Relaxed crystal structures

Mg2In2SeS4 (P-3m1), relaxed in r2SCAN+rVV10:
{"group": "P-3m1", "cell": {"a": 3.889, "c": 15.75}, "sites": [["Mg", "2d", "1/3", "2/3", 0.1013], ["In", "2d", "1/3", "2/3", 0.6676], ["Se", "1a", 0, 0, 0], ["S", "2d", "1/3", "2/3", 0.4038], ["S", "2d", "1/3", "2/3", 0.8187]]}

In4SnSe4 (I-4), relaxed in r2SCAN+rVV10:
{"group": "I-4", "cell": {"a": 9.566, "c": 6.086}, "sites": [["In", "8g", 0.2022, 0.3927, 0.9798], ["Sn", "2c", 0, 0.5, 0.25], ["Se", "8g", 0.0953, 0.1801, 0.7551]]}

Na5In4I9 (I4/mmm), relaxed in r2SCAN+rVV10:
{"group": "I4/mmm", "cell": {"a": 14.089, "c": 6.665}, "sites": [["Na", "2a", 0, 0, 0], ["Na", "8h", 0.3356, 0.3356, 0], ["In", "8i", 0.336, 0, 0], ["I", "2b", 0, 0, 0.5], ["I", "8h", 0.1668, 0.1668, 0], ["I", "8j", 0.1889, 0.5, 0]]}

K5In4I9 (I4/mmm), relaxed in r2SCAN+rVV10:
{"group": "I4/mmm", "cell": {"a": 4.911, "c": 62.587}, "sites": [["K", "2a", 0, 0, 0], ["K", "4e", 0, 0, 0.1109], ["K", "4e", 0, 0, 0.2219], ["In", "4e", 0, 0, 0.3338], ["In", "4e", 0, 0, 0.4446], ["I", "4e", 0, 0, 0.0554], ["I", "4e", 0, 0, 0.1663], ["I", "4e", 0, 0, 0.2781], ["I", "4e", 0, 0, 0.3892], ["I", "2b", 0, 0, 0.5]]}

K5In4Br9 (I4/mmm), relaxed in r2SCAN+rVV10:
{"group": "I4/mmm", "cell": {"a": 4.624, "c": 58.858}, "sites": [["K", "2a", 0, 0, 0], ["K", "4e", 0, 0, 0.1109], ["K", "4e", 0, 0, 0.2217], ["In", "4e", 0, 0, 0.3334], ["In", "4e", 0, 0, 0.4445], ["Br", "4e", 0, 0, 0.0554], ["Br", "4e", 0, 0, 0.1662], ["Br", "4e", 0, 0, 0.2774], ["Br", "4e", 0, 0, 0.3889], ["Br", "2b", 0, 0, 0.5]]}

Rb5In4I9 (P4/mmm), relaxed in r2SCAN+rVV10:
{"group": "P4/mmm", "cell": {"a": 4.28, "c": 38.369}, "sites": [["Rb", "1a", 0, 0, 0], ["Rb", "2g", 0, 0, 0.1149], ["Rb", "2g", 0, 0, 0.2297], ["In", "2g", 0, 0, 0.3406], ["In", "2g", 0, 0, 0.4468], ["I", "2h", 0.5, 0.5, 0.0574], ["I", "2h", 0.5, 0.5, 0.1723], ["I", "2h", 0.5, 0.5, 0.2868], ["I", "2h", 0.5, 0.5, 0.3936], ["I", "1d", 0.5, 0.5, 0.5]]}

K3Na2In4I9 (I4/mmm), relaxed in r2SCAN+rVV10:
{"group": "I4/mmm", "cell": {"a": 4.847, "c": 61.224}, "sites": [["K", "2a", 0, 0, 0], ["K", "4e", 0, 0, 0.1143], ["Na", "4e", 0, 0, 0.224], ["In", "4e", 0, 0, 0.3301], ["In", "4e", 0, 0, 0.4434], ["I", "4e", 0, 0, 0.0571], ["I", "4e", 0, 0, 0.1722], ["I", "4e", 0, 0, 0.2751], ["I", "4e", 0, 0, 0.387], ["I", "2b", 0, 0, 0.5]]}

K2Na3In4I9 (I4/mmm), relaxed in r2SCAN+rVV10:
{"group": "I4/mmm", "cell": {"a": 4.809, "c": 60.696}, "sites": [["Na", "2a", 0, 0, 0], ["K", "4e", 0, 0, 0.1119], ["Na", "4e", 0, 0, 0.2234], ["In", "4e", 0, 0, 0.3307], ["In", "4e", 0, 0, 0.4451], ["I", "4e", 0, 0, 0.0527], ["I", "4e", 0, 0, 0.1709], ["I", "4e", 0, 0, 0.2752], ["I", "4e", 0, 0, 0.3878], ["I", "2b", 0, 0, 0.5]]}

Zn2In2Te5 (C2), relaxed in r2SCAN+rVV10:
{"group": "I2", "cell": {"a": 9.772, "b": 6.131, "c": 9.711, "beta": 90.25}, "sites": [["In", "4c", 0.4023, 0, 0.2066], ["Zn", "4c", 0.7911, 0.0297, 0.3917], ["Te", "2b", 0.5, 0.2926, 0], ["Te", "4c", 0.1825, 0.783, 0.0826], ["Te", "4c", 0.8942, 0.2401, 0.1819]]}

K3Na2In4I9 (Immm), relaxed in r2SCAN+rVV10:
{"group": "Immm", "cell": {"a": 4.793, "b": 4.81, "c": 59.316}, "sites": [["K", "2a", 0, 0, 0], ["K", "4j", 0.5, 0, 0.223], ["Na", "4i", 0, 0, 0.4455], ["In", "4i", 0, 0, 0.114], ["In", "4j", 0.5, 0, 0.341], ["I", "2c", 0.5, 0.5, 0], ["I", "4i", 0, 0, 0.0576], ["I", "4i", 0, 0, 0.3941], ["I", "4j", 0.5, 0, 0.1662], ["I", "4j", 0.5, 0, 0.2824]]}
